Relaxed surfaces of AlN (P42/mnm)

Miller indices refer to the conventional cell with roughly a = 5.3 Å, c = 3.1 Å. A slab's termination, or an adsorbate's site, needn't be the most stable one. Unless it was free, the lattice is the bulk crystal's, which may come from another functional.

A (100) slab (12 Al and 12 N atoms), relaxed in LDA:
24
Lattice="3.0849 0 0 0 5.2505 0 0 0 27.812" pbc="T T F"
N 0 1.68 7.162
Al 0 3.417 7.333
Al 1.542 0.944 7.727
N 1.542 4.295 7.711
N 1.542 0.945 9.691
Al 1.542 4.351 9.654
N 0 3.577 10.305
Al 0 1.679 10.364
Al 0 3.554 12.22
N 0 1.669 12.276
N 1.542 4.292 12.924
Al 1.542 0.937 12.982
Al 1.542 4.313 14.83
N 1.542 0.958 14.888
N 0 3.581 15.536
Al 0 1.697 15.592
Al 0 3.572 17.448
N 0 1.673 17.507
N 1.542 4.306 18.121
Al 1.542 0.899 18.158
N 1.542 0.955 20.101
Al 1.542 4.307 20.085
Al 0 1.833 20.479
N 0 3.57 20.65

A (301) slab (28 Al and 28 N atoms), relaxed in LDA:
56
Lattice="5.2505 0 0 0 10.6404 0 0 0 23.2191" pbc="T T F"
N 1.677 4.557 6.977
N 0.948 9.878 6.977
N 3.544 0.923 7.166
Al 3.437 4.718 7.169
N 4.332 6.243 7.166
Al 4.438 10.038 7.169
Al 1.791 0.752 7.323
Al 0.834 6.073 7.323
N 0.966 1.897 8.489
Al 4.32 1.903 8.497
N 1.659 7.217 8.489
Al 3.556 7.223 8.497
Al 1.676 3.587 8.561
N 3.611 3.592 8.643
Al 0.949 8.907 8.561
N 4.264 8.912 8.643
N 0.977 4.585 9.989
Al 4.331 4.586 10.04
N 1.648 9.906 9.989
Al 3.545 9.906 10.04
Al 0.914 0.963 10.153
N 4.277 0.962 10.179
Al 1.712 6.284 10.153
N 3.599 6.283 10.179
N 1.654 1.952 11.533
N 0.972 7.272 11.533
Al 3.555 1.944 11.57
Al 0.93 3.653 11.649
Al 4.321 7.265 11.57
Al 1.696 8.973 11.649
N 4.279 3.645 11.686
N 3.597 8.965 11.686
N 1.652 4.635 13.04
N 0.973 9.955 13.04
Al 3.539 4.634 13.066
Al 4.337 9.954 13.066
Al 1.705 1.011 13.179
N 3.602 1.012 13.23
Al 0.92 6.332 13.179
N 4.274 6.332 13.23
N 0.986 2.005 14.577
N 1.639 7.325 14.577
Al 4.301 2.01 14.658
Al 1.695 3.694 14.722
N 3.591 3.701 14.73
Al 3.575 7.33 14.658
Al 0.931 9.015 14.722
N 4.285 9.021 14.73
Al 4.416 4.845 15.896
Al 3.46 10.165 15.896
Al 0.812 0.879 16.05
Al 1.813 6.199 16.05
N 0.919 4.675 16.053
N 1.706 9.995 16.053
N 4.303 1.04 16.242
N 3.573 6.36 16.242

A (101) slab (16 Al and 16 N atoms), relaxed in LDA:
32
Lattice="5.2505 0 0 0 6.0897 0 0 0 22.8824" pbc="T T F"
N 1.656 0.103 6.997
N 0.969 3.147 6.997
Al 3.397 0.136 7.225
Al 4.478 3.181 7.225
Al 0.993 1.525 7.844
Al 1.632 4.57 7.844
N 4.274 1.511 7.954
N 3.601 4.556 7.954
N 1.648 1.691 9.62
N 0.978 4.736 9.62
Al 3.533 1.677 9.679
Al 4.343 4.722 9.679
N 3.597 0.035 10.607
Al 1.688 0.056 10.562
Al 0.937 3.101 10.562
N 4.278 3.079 10.607
N 0.972 0.207 12.275
Al 4.313 0.186 12.32
Al 3.562 3.231 12.32
N 1.653 3.252 12.275
Al 1.718 1.61 13.203
Al 0.907 4.655 13.203
N 3.603 1.596 13.262
N 4.273 4.641 13.262
N 0.976 1.776 14.928
N 1.649 4.821 14.928
Al 4.257 1.762 15.038
Al 3.619 4.806 15.038
Al 0.772 0.106 15.657
Al 1.853 3.151 15.657
N 4.281 0.139 15.886
N 3.595 3.184 15.886

A (201) slab (24 Al and 24 N atoms), relaxed in LDA:
48
Lattice="5.2505 0 0 0 8.1015 0 0 0 25.3943" pbc="T T F"
N 1.666 7.085 6.953
Al 3.418 7.221 7.175
N 4.327 0.599 7.485
Al 0.83 0.394 7.611
N 0.962 4.138 8.009
Al 4.456 4.23 8.207
Al 1.652 5.77 8.275
N 3.598 5.799 8.372
N 1.657 1.279 8.979
Al 3.548 1.287 8.984
Al 0.972 2.93 9.388
N 4.257 2.909 9.469
N 0.98 6.516 9.91
Al 4.335 6.515 9.971
Al 1.709 0.04 10.419
N 3.599 0.038 10.442
N 1.649 3.612 10.988
Al 3.542 3.605 11.03
Al 0.934 5.277 11.359
N 4.277 5.264 11.399
N 0.974 0.746 11.965
Al 4.326 0.733 11.994
Al 1.692 2.385 12.428
N 3.599 2.37 12.468
N 1.651 5.974 12.927
Al 3.558 5.959 12.966
Al 0.924 7.611 13.4
N 4.277 7.598 13.429
N 0.974 3.08 13.995
Al 4.317 3.067 14.035
Al 1.709 4.739 14.364
N 3.602 4.732 14.407
N 1.652 0.205 14.953
Al 3.541 0.203 14.975
Al 0.916 1.829 15.423
N 4.27 1.828 15.484
N 0.993 5.435 15.925
Al 4.279 5.414 16.006
Al 1.702 7.057 16.41
N 3.593 7.065 16.416
N 1.652 2.545 17.022
Al 3.599 2.574 17.119
Al 0.794 4.114 17.187
N 4.288 4.206 17.385
Al 4.421 7.95 17.784
N 0.923 7.745 17.909
Al 1.833 1.123 18.22
N 3.584 1.259 18.441

A (301) slab (28 Al and 28 N atoms), relaxed in LDA:
56
Lattice="5.2505 0 0 0 10.6404 0 0 0 24.7413" pbc="T T F"
N 1.67 9.863 6.933
Al 3.42 10.031 7.135
N 4.33 0.894 7.181
Al 0.827 0.72 7.334
N 1.667 1.902 8.464
Al 3.567 1.924 8.482
N 0.957 7.147 8.519
Al 1.647 8.802 8.465
N 3.592 8.843 8.564
Al 4.449 7.268 8.703
N 4.315 3.532 8.784
Al 0.809 3.426 8.937
N 0.972 9.87 9.912
Al 4.327 9.873 9.981
Al 1.723 0.903 10.143
N 1.668 4.525 10.085
Al 3.556 4.51 10.087
Al 0.973 6.228 10.106
N 3.585 0.908 10.173
N 4.261 6.212 10.194
N 0.966 1.916 11.512
N 1.654 7.22 11.524
Al 4.319 1.904 11.558
Al 3.55 7.211 11.575
Al 0.934 8.924 11.575
N 4.282 8.913 11.618
Al 1.711 3.602 11.749
N 3.593 3.592 11.782
N 1.658 9.916 12.96
Al 3.54 9.906 12.992
N 0.969 4.596 13.123
Al 0.932 0.964 13.183
N 4.284 0.952 13.229
Al 4.316 4.584 13.166
Al 1.701 6.297 13.166
N 3.597 6.288 13.217
N 0.989 7.297 14.548
N 1.665 1.959 14.569
Al 3.528 1.964 14.598
Al 4.278 7.28 14.635
Al 1.694 8.998 14.654
N 3.583 8.983 14.657
Al 0.923 3.635 14.76
N 4.279 3.639 14.829
Al 4.442 10.082 15.804
Al 0.802 6.241 16.039
N 0.936 9.976 15.957
N 1.659 4.666 16.177
N 4.293 6.361 16.222
Al 1.684 0.944 16.259
N 3.584 0.966 16.278
Al 3.603 4.706 16.276
Al 4.424 2.148 17.408
N 0.921 1.974 17.56
Al 1.831 3.477 17.606
N 3.58 3.645 17.808

A (102) slab (28 Al and 28 N atoms), relaxed in LDA:
56
Lattice="5.2505 0 0 0 10.9447 0 0 0 24.0864" pbc="T T F"
N 0.964 7.113 6.984
Al 4.413 7.055 7.17
N 4.279 5.284 7.557
Al 0.851 5.437 7.666
N 1.653 10.153 7.721
Al 3.404 10.126 7.935
Al 1.625 8.358 8.122
N 3.613 8.317 8.201
N 0.972 2.245 8.455
Al 4.464 2.22 8.665
Al 0.988 0.428 8.856
N 4.271 0.393 8.943
N 1.673 5.138 9.243
Al 3.553 5.104 9.202
Al 1.693 3.31 9.709
N 3.578 3.303 9.777
N 0.979 8.115 9.903
Al 4.334 8.073 9.941
Al 0.932 6.315 10.471
N 4.276 6.263 10.481
N 1.645 0.149 10.63
Al 3.537 0.114 10.675
N 3.602 9.233 11.194
Al 1.683 9.27 11.167
N 0.97 3.097 11.409
Al 4.335 3.066 11.45
N 4.283 1.236 11.931
Al 0.934 1.271 11.912
Al 3.559 6.03 12.174
N 1.658 6.065 12.155
Al 1.709 4.235 12.636
N 3.596 4.204 12.677
N 0.977 9.013 12.893
Al 4.309 8.976 12.92
Al 0.912 7.187 13.412
N 4.27 7.153 13.457
N 1.651 1.038 13.605
Al 3.557 0.986 13.615
Al 1.709 10.173 14.145
N 3.604 10.131 14.183
N 0.953 3.998 14.309
Al 4.319 3.991 14.378
N 4.298 2.164 14.844
Al 0.928 2.197 14.884
N 1.646 6.908 15.143
Al 3.613 6.873 15.23
Al 1.838 5.081 15.421
N 3.597 5.056 15.631
N 0.988 9.929 15.886
Al 4.251 9.888 15.965
Al 0.779 8.12 16.151
Al 3.476 1.864 16.421
N 4.278 8.093 16.365
N 1.654 2.018 16.53
Al 1.787 0.247 16.916
N 3.589 0.188 17.102

A (001) slab (16 Al and 16 N atoms), relaxed in LDA:
32
Lattice="5.2505 0 0 0 5.2505 0 0 0 24.7172" pbc="T T F"
N 1.661 1.661 6.967
N 3.59 3.59 6.967
Al 3.473 1.778 7.12
Al 1.778 3.473 7.12
Al 0.936 0.936 8.461
N 4.292 0.958 8.508
N 0.958 4.292 8.508
Al 4.314 4.314 8.461
N 1.651 1.651 10.042
N 3.599 3.599 10.042
Al 3.552 1.699 10.055
Al 1.699 3.552 10.055
Al 0.93 0.93 11.584
N 4.28 0.97 11.589
N 0.97 4.28 11.589
Al 4.321 4.321 11.584
N 1.655 1.655 13.128
Al 3.555 1.696 13.133
Al 1.696 3.555 13.133
N 3.595 3.595 13.128
Al 0.927 0.927 14.662
N 4.276 0.974 14.675
N 0.974 4.276 14.675
Al 4.324 4.324 14.662
N 1.667 1.667 16.209
N 3.583 3.583 16.209
Al 3.561 1.689 16.256
Al 1.689 3.561 16.256
Al 0.848 0.848 17.598
Al 4.403 4.403 17.598
N 4.286 0.965 17.75
N 0.965 4.286 17.75
